Relaxed structures from a DFT study of a Si vacancy near the interface of SiO2 on Si(111)

They can include metastable forms and reference structures, such as a clean host or a free molecule. Learned potentials proposed many of the starting structures, and made any amorphous part.

A periodic cell (H6O85Si181, charge -1, net moment 1 μB), relaxed in HSE06:
272
Lattice="11.5491 0 0 0 13.3358 0 -0.2515 0.7446 30.4363" pbc="T T T"
Si 9.546 3.609 0.509
Si 7.613 0.203 0.646
Si 11.437 0.263 0.716
Si 1.958 3.434 0.727
Si 0.029 6.887 0.722
Si 3.75 6.927 0.734
Si 9.577 10.234 0.689
Si 5.596 10.312 0.713
Si 3.779 0.379 0.792
Si 5.665 3.588 0.828
Si 1.841 10.267 0.751
Si 7.623 6.84 0.854
Si 7.648 2.462 1.389
Si 11.452 2.498 1.428
Si 7.578 9.149 1.379
Si 1.892 5.703 1.477
Si 9.612 5.782 1.476
Si 3.738 9.138 1.547
Si 11.482 9.119 1.508
Si 1.847 12.512 1.462
Si 5.673 12.511 1.503
Si 9.531 12.455 1.482
Si 5.654 5.809 1.579
Si 3.811 2.489 1.761
Si 7.629 2.467 3.783
Si 11.448 2.487 3.812
Si 1.849 5.764 3.846
Si 9.567 5.784 3.836
Si 7.588 9.139 3.78
Si 1.827 12.491 3.832
Si 9.522 12.468 3.837
Si 5.66 5.811 3.915
Si 3.749 9.138 3.891
Si 11.451 9.129 3.859
Si 5.671 12.488 3.859
Si 3.765 2.48 4.05
Si 9.532 1.36 4.614
Si 7.617 4.689 4.606
Si 1.82 8 4.631
Si 9.509 8.02 4.609
Si 3.739 11.375 4.646
Si 7.594 11.35 4.613
Si 11.45 11.366 4.625
Si 1.795 1.359 4.672
Si 5.72 1.359 4.672
Si 3.749 4.713 4.736
Si 11.467 4.684 4.655
Si 5.68 8.038 4.666
Si 1.792 1.359 7.031
Si 5.691 1.355 7.016
Si 9.518 1.364 6.978
Si 7.602 4.697 6.97
Si 11.448 4.693 7.005
Si 1.809 8.015 6.986
Si 5.664 8.028 7.029
Si 9.506 8.02 6.983
Si 7.592 11.348 6.973
Si 3.734 11.371 7.005
Si 11.435 11.372 6.986
Si 3.734 4.705 7.065
Si 7.604 0.23 7.77
Si 3.739 0.26 7.794
Si 11.416 0.25 7.816
Si 1.802 3.585 7.821
Si 5.68 3.587 7.771
Si 9.514 3.586 7.767
Si 3.717 6.924 7.825
Si 7.588 6.909 7.806
Si 11.435 6.916 7.789
Si 1.798 10.244 7.762
Si 9.515 10.244 7.77
Si 5.662 10.258 7.783
Si 5.674 3.589 10.113
Si 9.501 3.595 10.117
Si 1.782 10.243 10.116
Si 9.511 10.249 10.133
Si 5.656 10.255 10.136
Si 7.586 13.568 10.116
Si 3.728 0.265 10.161
Si 11.401 0.263 10.181
Si 1.786 3.591 10.174
Si 3.687 6.903 10.182
Si 7.579 6.909 10.178
Si 11.432 6.914 10.155
Si 3.742 2.513 10.91
Si 7.588 2.454 10.881
Si 5.623 5.797 10.927
Si 9.521 5.802 10.949
Si 3.712 9.145 10.887
Si 7.585 9.15 10.925
Si 1.786 12.463 10.898
Si 5.659 12.474 10.927
Si 11.396 2.503 10.96
Si 1.76 5.784 11.037
Si 11.417 9.132 10.955
Si 9.478 12.46 10.952
Si 7.6 2.462 13.217
Si 3.699 9.145 13.221
Si 1.768 12.462 13.244
Si 3.747 2.545 13.258
Si 11.365 2.529 13.323
Si 5.591 5.784 13.278
Si 9.514 5.782 13.309
Si 11.4 9.132 13.331
Si 7.581 9.154 13.283
Si 5.652 12.482 13.286
Si 9.442 12.474 13.314
Si 1.688 5.752 13.448
Si 1.8 1.396 13.855
Si 5.629 8.033 13.943
Si 5.658 1.399 14.006
Si 7.552 4.687 13.952
Si 3.71 11.361 14.006
Si 9.485 1.353 14.117
Si 1.807 8.022 14.069
Si 9.464 7.999 14.113
Si 11.368 11.375 14.068
Si 3.675 4.731 14.22
Si 7.536 11.348 14.169
Si 11.287 4.651 14.43
Si 1.842 1.399 16.137
Si 7.838 4.494 16.222
Si 5.661 1.427 16.343
Si 5.698 8.015 16.256
Si 3.721 11.373 16.344
Si 1.884 8.093 16.413
Si 11.316 11.417 16.424
Si 9.499 1.583 16.462
Si 9.433 7.97 16.491
Si 7.517 11.378 16.581
Si 3.736 4.748 16.654
Si 7.477 6.678 17.044
Si 3.736 13.622 16.999
Si -0.05 13.711 17.044
Si 5.831 3.662 17.087
Si 11.315 4.75 17.079
Si 1.742 10.35 17.074
Si 7.586 13.7 17.134
Si -0.06 7.092 17.229
Si 5.557 10.162 17.228
Si 1.769 3.463 17.284
Si 3.847 7.077 17.329
Si 9.439 10.181 17.275
O 10.412 4.44 18.5
H 3.705 13.63 18.479
O 0.488 0.461 18.622
O 6.941 6.448 18.616
O 6.149 3.844 18.708
O 1.695 10.441 18.709
O 7.399 0.509 18.774
O 1.727 2.879 18.842
O 4.113 7.504 18.935
O 5.288 9.88 18.854
O 9.507 9.917 18.919
Si 6.732 5.113 19.527
Si 0.221 7.114 19.535
Si 1.24 1.525 19.575
H 1.293 6.13 19.829
Si 4.564 8.796 19.839
Si 9.835 4.981 19.95
O 8.227 4.796 20.078
O 10.345 6.526 20.127
O 8.037 11.683 20.087
Si 8.031 13.289 20.126
O 0.653 8.533 20.227
Si 1.691 9.78 20.166
O 9.523 0.522 20.318
O 2.522 0.88 20.327
Si 8.939 10.377 20.354
O 3.209 9.363 20.523
O 0.183 1.852 20.746
O 5.576 5.338 20.657
O 5.56 8.535 21.118
O 8.025 9.277 21.103
O 1.215 10.918 21.205
O 10.394 4.21 21.257
Si 10.592 0.952 21.437
O 10.149 10.697 21.353
O 7.196 13.751 21.396
O 4.77 1.333 21.567
Si 3.172 1.353 21.717
Si -0.102 11.358 22.015
O 2.713 2.862 22.104
Si 6.722 9.193 22.053
O 11.24 12.955 22.071
Si 5.334 5.495 22.241
Si 6.058 0.861 22.399
O 1.526 6.832 22.521
O 9.968 1.947 22.559
O 6.305 10.654 22.614
Si 10.491 3.49 22.69
O 6.759 6.086 22.706
O 4.064 6.415 22.706
H 0.75 7.265 22.874
O 2.676 13.705 22.91
O 5.215 4.096 23.04
O 0.443 3.479 23.231
O 6.668 2.002 23.348
O 5.619 13.004 23.367
Si 2.009 3.366 23.475
O 7.067 8.435 23.466
O 0.051 10.8 23.512
Si 2.663 6.319 23.55
O 9.693 4.27 23.851
Si 6.055 11.57 23.912
O 2.543 4.778 23.979
Si 7.04 6.928 24.038
Si 6.073 3.268 24.122
Si 2.283 0.698 24.45
O 2.341 2.295 24.643
O 8.425 6.402 24.709
O 0.768 13.59 24.727
O 7.305 4.048 24.792
O 4.833 11.062 24.83
Si 0.745 10.553 24.933
O 7.354 11.712 24.884
H 9.87 13.089 24.887
Si 8.709 4.814 24.984
O 2.427 7.096 24.974
O 2.315 10.893 24.958
O 5.802 6.624 25.065
O 0.643 8.984 25.248
O 5.082 2.835 25.326
O 3.315 13.257 25.422
Si 3.557 11.667 25.611
Si 11.116 13.022 25.646
O -0.002 11.493 26.013
Si 1.521 7.895 26.051
O 9.241 4.603 26.503
Si 7.555 11.963 26.47
Si 5.745 6.234 26.641
O 7.544 13.532 26.839
Si 5.094 3.214 26.895
O 0.385 7.121 26.941
O 8.957 11.293 26.924
O 5.795 4.669 27.012
O 10.967 13.888 26.991
O 2.515 8.556 27.147
O 7.061 6.955 27.186
O 3.771 11.422 27.199
O 4.389 6.762 27.308
O 6.379 11.265 27.298
O 3.632 3.265 27.559
O 5.907 2.088 27.705
O 8.46 2.446 27.737
O 10.95 3.086 27.799
Si 9.457 3.694 27.832
O 10.651 9.355 27.779
Si 7.315 1.354 27.94
O 1.577 1.722 27.944
Si 3.785 8.065 28.018
O 4.921 9.204 28.006
Si 5.03 10.811 28.015
Si -0.019 1.6 28.062
O 9.503 7.027 28.065
Si 10.939 7.77 28.053
Si 9.326 10.241 28.089
O 8.088 9.2 28.204
Si 8.004 7.593 28.287
Si 2.701 2.604 28.692
O 9.246 4.417 29.278
O 7.353 0.765 29.44
O 11.095 1.042 29.51
O 0.019 7.605 29.525
O 3.38 7.711 29.527
O 9.467 11.039 29.48
O 5.066 11.302 29.54
O 3.526 1.563 29.629
O 2.004 3.792 29.569
O 7.328 7.22 29.686
H 1.606 10.971 29.696
H 5.244 4.35 29.785

A periodic cell (H6O85Si181, charge -2), relaxed in HSE06:
272
Lattice="11.5491 0 0 0 13.3358 0 -0.2515 0.7446 30.4363" pbc="T T T"
Si 9.566 3.62 0.542
Si 7.619 0.217 0.651
Si 11.458 0.289 0.674
Si 1.978 3.468 0.745
Si 1.864 10.285 0.738
Si 5.601 10.346 0.673
Si 9.593 10.268 0.658
Si 3.796 0.407 0.789
Si 5.692 3.613 0.84
Si 0.037 6.913 0.76
Si 3.777 6.94 0.773
Si 7.624 6.862 0.864
Si 7.592 9.183 1.344
Si 7.667 2.476 1.404
Si 11.48 2.512 1.435
Si 1.864 12.534 1.441
Si 1.909 5.73 1.504
Si 9.618 5.804 1.489
Si 3.764 9.165 1.541
Si 11.495 9.154 1.499
Si 5.684 12.531 1.505
Si 9.556 12.484 1.462
Si 5.678 5.824 1.619
Si 3.835 2.514 1.766
Si 7.627 9.175 3.749
Si 7.665 2.486 3.796
Si 11.488 2.503 3.817
Si 9.598 5.809 3.848
Si 11.485 9.16 3.847
Si 1.862 12.512 3.817
Si 9.563 12.495 3.823
Si 1.887 5.784 3.865
Si 5.703 5.83 3.944
Si 3.791 9.164 3.884
Si 5.705 12.51 3.861
Si 3.807 2.5 4.054
Si 9.573 1.381 4.62
Si 7.659 4.705 4.63
Si 1.857 8.029 4.616
Si 5.733 8.073 4.65
Si 9.542 8.055 4.596
Si 3.776 11.398 4.644
Si 7.637 11.379 4.606
Si 11.489 11.391 4.619
Si 1.838 1.375 4.67
Si 5.76 1.379 4.682
Si 11.502 4.702 4.659
Si 3.793 4.729 4.75
Si 1.85 1.373 7.026
Si 5.746 1.377 7.027
Si 9.574 1.384 6.985
Si -0.049 4.71 7.007
Si 7.661 4.714 6.992
Si 1.861 8.042 6.965
Si 5.741 8.067 7.006
Si 9.555 8.059 6.969
Si 3.788 11.393 7.002
Si 7.648 11.381 6.971
Si 11.488 11.393 6.979
Si 3.8 4.724 7.075
Si 3.797 0.279 7.8
Si 7.662 0.258 7.786
Si 11.474 0.265 7.812
Si 1.864 3.598 7.81
Si 5.743 3.603 7.802
Si 9.574 3.602 7.788
Si 7.655 6.937 7.804
Si 11.48 6.944 7.758
Si 3.795 6.966 7.767
Si 1.853 10.263 7.753
Si 5.723 10.289 7.785
Si 9.568 10.28 7.78
Si 7.654 0.267 10.138
Si 9.583 3.604 10.142
Si -0.063 6.943 10.114
Si 3.798 6.961 10.101
Si 1.85 10.263 10.104
Si 5.731 10.289 10.142
Si -0.071 0.272 10.172
Si 3.796 0.282 10.165
Si 1.873 3.604 10.154
Si 5.749 3.605 10.151
Si 7.666 6.935 10.176
Si 9.574 10.297 10.151
Si -0.056 2.501 10.948
Si 3.811 2.52 10.939
Si 7.674 2.478 10.936
Si 1.875 5.846 10.877
Si 5.7 5.839 10.898
Si -0.069 9.152 10.933
Si 3.786 9.177 10.879
Si 7.659 9.177 10.935
Si 1.859 12.473 10.899
Si 5.73 12.505 10.947
Si 9.602 5.814 10.965
Si 9.548 12.513 10.994
Si 1.897 5.849 13.22
Si 5.702 5.83 13.241
Si 3.787 9.18 13.218
Si 1.857 12.472 13.243
Si 0.005 2.498 13.3
Si 3.803 2.543 13.291
Si 7.702 2.502 13.29
Si 9.637 5.784 13.338
Si -0.083 9.145 13.301
Si 7.669 9.181 13.296
Si 5.73 12.521 13.311
Si 9.533 12.555 13.376
Si 1.913 1.34 14.007
Si 5.74 1.438 14.045
Si 7.63 4.736 13.976
Si 1.883 8.059 14.034
Si 5.71 8.068 13.951
Si -0.1 11.38 14.037
Si 3.79 11.379 14.019
Si 3.774 4.779 14.138
Si 9.548 8.001 14.119
Si 9.638 1.463 14.208
Si 0.073 4.699 14.15
Si 7.619 11.386 14.185
Si 1.887 1.538 16.297
Si 7.599 4.517 16.258
Si 5.736 8.076 16.269
Si 5.683 1.454 16.387
Si 0.789 4.741 16.443
Si 1.895 8.116 16.391
Si 11.36 11.298 16.376
Si 3.758 11.398 16.36
Si 3.399 4.834 16.53
Si 9.487 7.849 16.494
Si 9.793 1.494 16.617
Si 7.585 11.41 16.598
Si 1.784 10.325 17.036
Si 3.755 13.626 17.012
Si 5.553 3.719 17.074
Si 7.43 6.681 17.063
Si 0.14 13.496 17.062
Si 7.673 0.443 17.179
Si 0.036 6.917 17.167
Si 3.845 7.111 17.25
Si 9.475 10.09 17.237
Si 5.577 10.206 17.251
Si 10.98 3.325 17.77
H 3.839 13.548 18.491
O 5.921 3.954 18.69
O 6.898 6.485 18.652
O 1.619 10.369 18.672
O 0.472 13.467 18.725
O 7.421 0.5 18.814
O 9.973 4.165 18.766
O 0.533 2.747 18.866
O 4.073 7.507 18.883
O 5.253 9.887 18.875
O 9.509 9.858 18.892
Si 0.162 6.91 19.52
Si 0.956 1.391 19.607
Si 6.546 5.175 19.551
Si 4.485 8.787 19.813
H 1.202 5.939 19.939
O 2.517 1.317 20.065
Si 9.573 4.888 20.149
O 0.595 8.378 20.137
Si 1.58 9.672 20.106
O 8.13 11.662 20.116
O 10.268 6.371 20.156
Si 8.012 13.258 20.17
O 7.958 4.84 20.291
Si 8.89 10.258 20.316
O 9.447 0.59 20.453
O 3.11 9.32 20.491
O 5.362 5.412 20.663
O 7.854 9.197 20.948
O 0.251 1.419 21.062
O 5.419 8.515 21.145
O 1.045 10.801 21.149
O 10.115 4.088 21.447
O 10.043 10.34 21.427
O 7.087 13.646 21.404
O 4.706 1.367 21.48
Si 3.105 1.522 21.549
Si 10.485 0.755 21.666
Si 6.638 9.16 22.002
Si 11.298 11.104 22.048
O 2.723 3.006 22.078
O 10.872 12.646 22.249
Si 5.215 5.509 22.255
Si 5.939 0.832 22.355
O 1.426 6.84 22.63
O 6.303 10.642 22.578
O 6.662 6.072 22.693
O 2.558 13.794 22.673
O 9.949 1.803 22.788
Si 10.416 3.368 22.841
O 3.966 6.417 22.791
O 5.136 4.096 23.041
H 0.642 7.254 22.986
O 0.417 3.44 23.191
O 6.55 1.963 23.323
O 5.477 12.968 23.313
O 7.055 8.416 23.412
Si 1.979 3.378 23.465
O 0.039 10.535 23.517
Si 2.576 6.314 23.635
Si 6.007 11.561 23.861
Si 7.006 6.916 24.002
Si 6.001 3.25 24.098
O 9.732 4.14 24.074
O 2.444 4.774 24.071
Si 2.233 0.661 24.253
O 2.326 2.239 24.563
O 0.726 13.539 24.568
O 7.258 4.01 24.749
O 8.386 6.354 24.664
O 4.811 10.991 24.782
O 7.297 11.767 24.843
H 9.83 13.104 24.911
Si 8.64 4.78 25.037
Si 0.712 10.463 24.958
O 2.29 10.77 24.96
O 5.788 6.654 25.064
O 2.392 7.08 25.069
O 3.259 13.176 25.196
O 5.038 2.848 25.335
O 0.569 8.93 25.389
Si 3.524 11.617 25.528
Si 11.122 13.03 25.582
O -0.014 11.499 25.962
Si 1.479 7.85 26.152
Si 7.527 11.966 26.434
O 9.09 4.633 26.59
Si 5.745 6.27 26.637
O 7.536 13.526 26.845
Si 5.107 3.25 26.895
O 8.919 11.263 26.879
O 11.064 13.92 26.92
O 5.82 4.701 26.994
O 0.348 7.055 27.025
O 3.755 11.478 27.132
O 7.053 7.012 27.178
O 2.462 8.528 27.244
O 4.391 6.785 27.314
O 6.352 11.262 27.257
O 3.662 3.329 27.588
O 5.931 2.122 27.69
O 10.943 3.12 27.744
O 8.497 2.399 27.792
O 10.619 9.342 27.789
Si 7.312 1.345 27.95
O 1.601 1.795 27.93
Si 9.437 3.693 27.863
Si 0.007 1.644 28.016
O 4.871 9.247 28
Si 4.992 10.852 27.979
O 9.468 7.032 28.135
Si 10.907 7.763 28.104
Si 3.779 8.069 28.053
Si 9.305 10.253 28.08
Si 7.972 7.614 28.318
O 8.067 9.222 28.259
Si 2.72 2.658 28.703
O 9.262 4.404 29.313
O 7.312 0.752 29.447
O 9.479 11.092 29.444
O 11.113 1.082 29.464
O 5.039 11.357 29.503
O 3.539 1.601 29.628
O 2.021 3.84 29.583
O 0.012 7.632 29.563
O 3.438 7.689 29.567
O 7.271 7.221 29.699
H 1.634 10.983 29.683
H 5.28 4.387 29.795

A periodic cell (H6O85Si181, charge -2), relaxed in HSE06:
272
Lattice="11.5491 0 0 0 13.3358 0 -0.2515 0.7446 30.4363" pbc="T T T"
Si 9.542 3.611 0.531
Si 7.605 0.204 0.647
Si 11.435 0.269 0.708
Si 1.956 3.442 0.732
Si 0.029 6.893 0.725
Si 3.751 6.926 0.73
Si 9.576 10.243 0.682
Si 1.84 10.273 0.741
Si 5.595 10.323 0.704
Si 3.776 0.385 0.792
Si 5.667 3.593 0.828
Si 7.621 6.847 0.853
Si 7.644 2.463 1.396
Si 11.453 2.501 1.434
Si 7.577 9.158 1.373
Si 1.893 5.709 1.481
Si 9.611 5.791 1.48
Si 3.739 9.143 1.532
Si 11.481 9.126 1.5
Si 1.844 12.516 1.456
Si 5.669 12.517 1.509
Si 9.529 12.462 1.478
Si 5.656 5.814 1.58
Si 3.812 2.495 1.761
Si 7.63 2.472 3.788
Si 11.453 2.492 3.816
Si 1.854 5.771 3.847
Si 9.57 5.795 3.839
Si 11.452 9.136 3.849
Si 7.591 9.151 3.774
Si 1.829 12.496 3.827
Si 9.524 12.475 3.834
Si 5.665 5.82 3.913
Si 3.752 9.145 3.877
Si 5.673 12.496 3.864
Si 3.771 2.487 4.05
Si 9.535 1.366 4.615
Si 7.621 4.697 4.606
Si 1.823 8.01 4.621
Si 9.51 8.033 4.608
Si 3.741 11.38 4.644
Si 7.597 11.359 4.617
Si 11.453 11.37 4.617
Si 1.802 1.364 4.67
Si 5.724 1.366 4.678
Si 3.757 4.72 4.735
Si 11.471 4.691 4.654
Si 5.684 8.05 4.657
Si 1.802 1.365 7.027
Si 5.701 1.365 7.022
Si 9.525 1.371 6.978
Si 7.61 4.708 6.967
Si 11.457 4.702 7.002
Si 1.813 8.025 6.973
Si 5.67 8.042 7.017
Si 9.509 8.035 6.982
Si 3.739 11.378 7.003
Si 7.598 11.36 6.979
Si 11.44 11.374 6.976
Si 3.749 4.716 7.061
Si 7.614 0.242 7.782
Si 11.426 0.249 7.801
Si 3.749 0.266 7.794
Si 1.818 3.593 7.807
Si 5.694 3.598 7.778
Si 9.521 3.595 7.762
Si 3.725 6.939 7.809
Si 7.591 6.924 7.799
Si 11.439 6.928 7.779
Si 1.804 10.249 7.758
Si 5.667 10.267 7.787
Si 9.521 10.258 7.778
Si 7.601 0.251 10.132
Si 5.696 3.602 10.122
Si 9.517 3.607 10.11
Si 11.437 6.924 10.14
Si 1.788 10.247 10.112
Si 5.661 10.265 10.143
Si 9.518 10.268 10.145
Si 3.744 0.273 10.16
Si 11.416 0.259 10.158
Si 1.81 3.601 10.153
Si 3.694 6.919 10.16
Si 7.582 6.924 10.168
Si 3.762 2.522 10.906
Si 7.614 2.473 10.906
Si 11.422 2.497 10.907
Si 5.624 5.818 10.917
Si 9.523 5.819 10.934
Si 3.714 9.152 10.893
Si 7.592 9.163 10.93
Si 1.801 12.466 10.89
Si 5.673 12.485 10.934
Si 1.774 5.797 11.007
Si 11.422 9.137 10.956
Si 9.495 12.483 10.972
Si 11.418 2.535 13.245
Si 3.695 9.147 13.233
Si 1.792 12.463 13.236
Si 7.647 2.495 13.253
Si 3.776 2.551 13.253
Si 5.595 5.803 13.266
Si 9.538 5.779 13.288
Si 11.402 9.127 13.332
Si 7.597 9.169 13.29
Si 5.675 12.497 13.296
Si 9.473 12.516 13.344
Si 1.69 5.747 13.402
Si 1.829 1.395 13.839
Si 5.637 8.052 13.939
Si 5.699 1.417 14.005
Si 7.557 4.734 13.954
Si 3.73 11.365 14.011
Si 9.564 1.409 14.145
Si 1.8 8.003 14.077
Si 9.466 7.992 14.12
Si 11.392 11.374 14.058
Si 3.674 4.743 14.197
Si 7.566 11.371 14.178
Si 11.317 4.619 14.364
Si 1.913 1.393 16.122
Si 7.811 4.643 16.232
Si 5.748 1.466 16.34
Si 5.642 8.092 16.253
Si 1.759 7.963 16.433
Si 3.702 11.372 16.353
Si 11.353 11.38 16.412
Si 9.795 1.745 16.503
Si 9.407 7.961 16.505
Si 3.666 4.733 16.63
Si 7.569 11.466 16.591
Si 5.803 3.725 17.05
Si 10.932 4.331 17.036
Si 7.386 6.771 17.047
Si 0.06 13.643 17.032
Si 3.809 13.635 16.98
Si 7.757 0.519 17.122
Si 1.727 10.252 17.058
Si 1.639 3.461 17.236
Si 11.35 6.801 17.177
Si 5.564 10.231 17.233
Si 3.801 7.069 17.285
Si 9.457 10.186 17.258
H 3.757 13.653 18.46
O 10.29 4.259 18.645
O 6.908 6.496 18.638
O 0.556 13.75 18.632
O 6.09 3.898 18.681
O 1.688 10.38 18.695
O 7.514 0.601 18.764
O 1.719 2.876 18.805
O 4.11 7.49 18.893
O 5.274 9.888 18.853
O 9.523 9.968 18.914
Si 6.667 5.152 19.523
Si 0.169 6.963 19.474
Si 1.267 1.528 19.556
H 1.247 5.994 19.804
Si 4.556 8.771 19.807
Si 9.736 4.907 20.026
O 0.641 8.404 20.116
Si 1.665 9.66 20.123
O 8.008 11.716 20.077
Si 8.071 13.323 20.122
O 8.119 4.814 20.156
O 10.315 6.433 20.174
O 2.561 0.916 20.325
Si 8.921 10.411 20.335
O 9.579 13.814 20.367
O 3.189 9.286 20.507
O 0.216 1.853 20.742
O 5.495 5.362 20.65
O 5.553 8.515 21.096
O 8.007 9.295 21.059
O 1.176 10.758 21.201
O 10.242 4.147 21.363
O 10.099 10.731 21.377
O 7.221 13.818 21.373
Si 10.673 0.912 21.453
O 4.789 1.375 21.579
Si 3.191 1.387 21.717
Si 6.717 9.177 22.019
Si -0.096 11.307 22.001
O -0.18 12.915 22.032
O 2.723 2.888 22.123
Si 5.307 5.494 22.236
Si 6.08 0.882 22.388
O 1.528 6.808 22.52
O 10.066 1.849 22.637
O 6.293 10.625 22.613
O 6.748 6.056 22.692
O 4.059 6.427 22.739
Si 10.479 3.423 22.761
H 0.687 7.13 22.84
O 2.7 13.73 22.909
O 5.195 4.091 23.036
O 0.453 3.533 23.229
O 5.646 12.997 23.325
O 6.67 2.004 23.377
O 7.098 8.409 23.423
Si 2.012 3.385 23.49
O 0.033 10.789 23.519
Si 2.656 6.321 23.566
Si 6.056 11.566 23.891
O 9.693 4.134 23.974
O 2.553 4.786 24.023
Si 7.058 6.908 24.008
Si 6.049 3.272 24.124
Si 2.281 0.707 24.441
O 2.32 2.302 24.654
O 8.443 6.37 24.676
O 0.768 13.588 24.709
O 7.265 4.062 24.814
O 4.828 11.081 24.816
Si 0.737 10.56 24.934
O 7.35 11.711 24.873
H 9.866 13.092 24.882
Si 8.686 4.787 25.018
O 2.414 7.112 24.982
O 2.31 10.896 24.954
O 5.826 6.634 25.053
O 5.055 2.844 25.328
O 0.629 8.997 25.274
O 3.307 13.265 25.421
Si 3.552 11.676 25.601
Si 11.117 13.033 25.634
O 0 11.508 26.016
Si 1.512 7.905 26.061
Si 7.548 11.961 26.459
O 9.181 4.62 26.554
Si 5.753 6.247 26.627
O 7.529 13.528 26.839
Si 5.087 3.228 26.895
O 0.379 7.122 26.948
O 8.951 11.293 26.915
O 5.785 4.684 27.013
O 10.968 13.909 26.974
O 7.067 6.965 27.181
O 2.506 8.563 27.16
O 3.769 11.427 27.189
O 4.394 6.785 27.28
O 6.374 11.255 27.283
O 3.631 3.278 27.569
O 5.911 2.104 27.697
O 8.47 2.424 27.764
O 10.942 3.104 27.801
O 10.647 9.36 27.784
Si 7.305 1.349 27.943
O 1.572 1.738 27.94
Si 9.441 3.693 27.857
Si 3.783 8.068 28.017
O 4.91 9.214 28.024
Si 5.026 10.82 28.011
Si -0.024 1.615 28.055
O 9.502 7.033 28.078
Si 10.938 7.775 28.06
Si 9.322 10.249 28.086
O 8.086 9.206 28.209
Si 8.002 7.598 28.291
Si 2.697 2.613 28.696
O 9.235 4.414 29.301
O 7.325 0.755 29.441
O 11.091 1.05 29.501
O 0.024 7.611 29.527
O 3.386 7.686 29.522
O 9.464 11.056 29.472
O 5.071 11.328 29.531
O 3.521 1.568 29.627
O 1.999 3.8 29.573
O 7.319 7.223 29.685
H 1.602 10.98 29.685
H 5.25 4.354 29.784
